Relaxed structures: P63/mmc WB2(10-12) on Fm-3m SrS(100)

2 cells of WB2(10-12) on 5 of SrS(100), with [1-210] along [001]; the film is strained by +1.3% and +0.2% in the plane and −0.3% along its normal. The learned potential PET-MAD placed the film on the substrate, for up to three pairs of terminations. DFT then relaxed up to 6 Å on each side of the interface, with the rest of the substrate held and the rest of the film rigid, and the same atoms of each slab alone.

The interface (80 B, 30 S, 30 Sr and 40 W atoms), relaxed in r2SCAN+rVV10:
180
Lattice="4.2603 4.2603 0 -12.7808 8.5205 0 0 0 43.2" pbc="T T F"
S 0.004 0.003 7.208
S -4.257 4.264 7.208
S 0.004 4.264 7.208
S -8.517 8.524 7.208
S -4.257 8.524 7.208
Sr -2.126 2.133 7.254
Sr 2.134 2.133 7.254
Sr -6.387 6.393 7.254
Sr -2.126 6.393 7.254
Sr -6.387 10.653 7.254
Sr 0.005 0.004 10.195
S -2.127 2.134 10.211
S 2.133 2.134 10.211
Sr -4.255 4.264 10.195
Sr 0.005 4.264 10.195
S -6.387 6.395 10.211
S -2.127 6.395 10.211
Sr -8.516 8.524 10.195
Sr -4.255 8.524 10.195
S -6.387 10.655 10.211
S 0 0 13.217
Sr -2.13 2.13 13.217
Sr 2.13 2.13 13.217
S -4.26 4.26 13.217
S 0 4.26 13.217
Sr -6.39 6.39 13.217
Sr -2.13 6.39 13.217
S -8.521 8.521 13.217
S -4.26 8.521 13.217
Sr -6.39 10.651 13.217
Sr 0 0 16.23
S -2.13 2.13 16.23
S 2.13 2.13 16.23
Sr -4.26 4.26 16.23
Sr 0 4.26 16.23
S -6.39 6.39 16.23
S -2.13 6.39 16.23
Sr -8.521 8.521 16.23
Sr -4.26 8.521 16.23
S -6.39 10.651 16.23
S 0.017 4.243 19.142
Sr -2.124 2.124 19.206
Sr -2.15 6.411 19.197
S -4.257 8.518 19.238
Sr -10.633 10.632 19.229
S -8.501 12.761 19.172
S -4.261 4.262 19.317
Sr -6.406 6.406 19.311
S -8.534 8.534 19.342
Sr -6.361 10.621 19.255
Sr -0.154 4.413 21.988
S -1.87 1.869 22.123
S -2.17 6.432 22.072
Sr -8.318 12.575 22.067
Sr -4.237 8.497 22.219
S -6.314 10.573 22.188
S 1.981 2.277 22.529
Sr -4.266 4.267 22.539
S -6.43 6.431 22.555
Sr -8.537 8.535 22.811
W -1.162 1.164 24.618
W 1.03 3.231 24.651
B -1.259 3.402 24.712
B 0.86 5.52 24.713
B -2.705 2.707 25.216
B -0.546 4.808 25.208
B -4.263 6.434 25.166
W -6.576 6.576 25.218
B -2.171 8.525 25.166
B -8.182 12.445 25.251
B -8.864 6.721 25.413
B -6.718 8.867 25.413
W -4.435 8.698 25.453
B -10.28 10.282 25.488
B 0.84 1.26 25.741
B 3.003 3.423 25.74
W -2.752 4.888 25.861
B -5.064 5.065 25.91
W -0.625 7.015 25.862
B -2.919 7.18 25.954
B -8.102 8.105 26.065
B -5.995 10.258 26.078
W -10.403 8.278 26.528
W -8.275 10.404 26.528
W -0.635 2.774 26.916
W 1.489 4.898 26.916
B -2.95 2.952 27.112
B -0.82 5.083 27.125
B -5.96 5.963 27.395
B -3.828 8.09 27.45
B 0.853 1.276 27.646
B 2.987 3.411 27.646
W -8.303 6.178 27.69
W -6.176 8.303 27.691
B -2.125 4.255 27.916
B 0.008 6.388 27.917
B -8.488 8.49 27.852
B -6.367 10.629 27.857
B -0.843 0.845 28.209
B 1.289 2.973 28.212
W -4.488 4.49 28.197
W -2.342 6.603 28.22
B -6.803 4.684 28.446
B -4.683 6.804 28.446
B -9.79 7.668 28.707
B -7.663 9.793 28.707
W -10.007 10.008 28.969
W -7.883 12.144 28.956
W -2.337 2.337 29.31
W -0.204 4.465 29.323
B -2.546 4.677 29.555
B -0.414 6.81 29.555
B -7.671 5.539 29.836
B -5.541 7.669 29.836
B -0.848 0.847 30.061
B 1.282 2.978 30.061
W -7.869 7.876 30.103
W -5.739 10.006 30.103
B -3.833 3.837 30.356
B -1.703 5.967 30.356
B -10.227 8.1 30.354
B -8.097 10.23 30.354
B -0.434 2.561 30.645
B 1.696 4.691 30.645
W -4.058 6.19 30.607
W -1.928 8.32 30.607
B -6.391 6.389 30.869
B -4.26 8.519 30.869
B -9.377 9.38 31.166
B -7.247 11.51 31.166
W 1.054 1.077 31.399
W 3.184 3.207 31.399
W -1.915 4.048 31.73
W 0.215 6.178 31.73
B -4.27 4.274 31.985
B -2.14 6.405 31.985
B -7.262 7.264 32.252
B -5.132 9.394 32.252
B -0.424 2.554 32.493
B 1.706 4.684 32.493
W -9.586 7.459 32.505
W -7.456 9.589 32.505
B -3.433 5.567 32.819
B -1.303 7.698 32.819
B -9.812 9.815 32.789
B -7.682 11.945 32.789
B -2.126 2.125 33.042
B 0.004 4.255 33.042
W -5.76 5.764 33.017
W -3.63 7.894 33.017
B -8.088 5.959 33.236
B -5.958 8.089 33.236
B -11.105 8.978 33.609
B -8.975 11.108 33.609
W -0.64 0.642 33.809
W 1.49 2.772 33.809
W -3.629 3.635 34.135
W -1.499 5.765 34.135
B -3.791 5.924 34.599
B -1.661 8.054 34.599
B -8.993 6.867 34.826
B -6.863 8.997 34.826
W -9.155 9.161 34.855
W -7.025 11.291 34.855
B -2.143 2.146 34.992
B -0.012 4.276 34.992
B -1.605 3.737 35.208
B 0.525 5.867 35.208
B -5.165 5.168 35.267
W -7.451 5.328 35.279
B -3.035 7.298 35.267
W -5.321 7.458 35.279
B -7.585 7.589 35.457
B -5.455 9.719 35.457
B -11.335 9.208 35.572
B -9.205 11.338 35.572
B -0.021 0.024 36.022
B 2.109 2.154 36.022
W -0.127 2.26 36.046
W 2.003 4.391 36.046

The strained slab of P63/mmc WB2(10-12) alone (80 B and 40 W atoms), relaxed in r2SCAN+rVV10:
120
Lattice="4.2603 4.2603 0 -12.7808 8.5205 0 0 0 25.6" pbc="T T F"
B -1.254 3.383 7.071
B 0.877 5.513 7.071
W -1.116 1.114 7.182
W 1.014 3.244 7.182
B -2.771 2.769 7.294
B -0.64 4.9 7.294
B -6.396 4.266 7.601
B -4.266 6.396 7.601
W -6.54 6.54 7.835
W -4.41 8.671 7.835
B -8.818 6.689 7.867
B -6.688 8.819 7.867
B -10.245 10.244 7.859
B -8.115 12.374 7.859
B 0.93 1.199 8.103
B 3.061 3.329 8.103
W -2.701 4.833 8.265
B -5.016 5.016 8.349
W -0.571 6.964 8.265
B -2.886 7.146 8.349
B -8.096 8.098 8.485
B -5.966 10.228 8.485
W -10.365 8.235 8.998
W -8.235 10.365 8.998
W -0.604 2.738 9.351
W 1.526 4.868 9.351
B -2.919 2.92 9.547
B -0.789 5.05 9.547
B -5.923 5.923 9.868
B -3.792 8.053 9.868
B 0.893 1.238 10.113
B 3.023 3.368 10.113
W -8.268 6.136 10.155
W -6.137 8.266 10.155
B -2.095 4.226 10.334
B 0.036 6.356 10.334
B -8.447 8.447 10.313
B -6.317 10.577 10.313
B -0.807 0.807 10.651
B 1.323 2.938 10.651
W -4.441 4.441 10.659
W -2.311 6.571 10.659
B -6.771 4.64 10.896
B -4.64 6.77 10.896
B -9.752 7.624 11.162
B -7.622 9.754 11.162
W -9.979 9.978 11.415
W -7.849 12.108 11.415
W -2.305 2.303 11.758
W -0.174 4.433 11.758
B -2.51 4.641 11.997
B -0.38 6.772 11.997
B -7.636 5.503 12.284
B -5.506 7.633 12.284
B -0.813 0.811 12.509
B 1.317 2.941 12.509
W -7.835 7.84 12.55
W -5.704 9.97 12.55
B -3.799 3.8 12.804
B -1.669 5.931 12.804
B -10.192 8.063 12.801
B -8.062 10.193 12.801
B -0.399 2.525 13.092
B 1.731 4.655 13.092
W -4.024 6.153 13.055
W -1.894 8.284 13.055
B -6.356 6.353 13.317
B -4.226 8.483 13.317
B -9.342 9.344 13.614
B -7.212 11.474 13.614
W -11.692 9.561 13.847
W -9.562 11.691 13.847
W -1.88 4.012 14.178
W 0.25 6.142 14.178
B -4.236 4.238 14.432
B -2.105 6.368 14.432
B -7.228 7.227 14.7
B -5.098 9.357 14.7
B -0.39 2.517 14.941
B 1.74 4.647 14.941
W -9.552 7.422 14.953
W -7.422 9.552 14.953
B -9.778 9.779 15.237
B -7.648 11.909 15.237
B -3.398 5.531 15.267
B -1.268 7.661 15.267
B -2.091 2.089 15.49
B 0.039 4.219 15.49
W -5.726 5.728 15.465
W -3.596 7.858 15.465
B -8.054 5.923 15.684
B -5.924 8.053 15.684
B -11.07 8.941 16.057
B -8.94 11.071 16.057
W -0.606 0.605 16.256
W 1.524 2.735 16.256
W -3.595 3.598 16.583
W -1.465 5.729 16.583
B -3.757 5.888 17.046
B -1.627 8.018 17.046
B -8.959 6.83 17.274
B -6.829 8.96 17.274
W -9.121 9.124 17.303
W -6.99 11.254 17.303
B -2.108 2.109 17.44
B 0.022 4.239 17.44
B -1.571 3.7 17.655
B -5.13 5.131 17.715
W -7.417 5.291 17.727
B 0.56 5.83 17.655
B -3 7.261 17.715
W -5.287 7.421 17.727
B -7.551 7.553 17.905
B -5.421 9.683 17.905
B -11.301 9.172 18.019
B -9.171 11.302 18.019
W -0.093 2.224 18.494
W 2.037 4.354 18.494
B -10.637 10.638 18.469
B -8.507 12.768 18.469
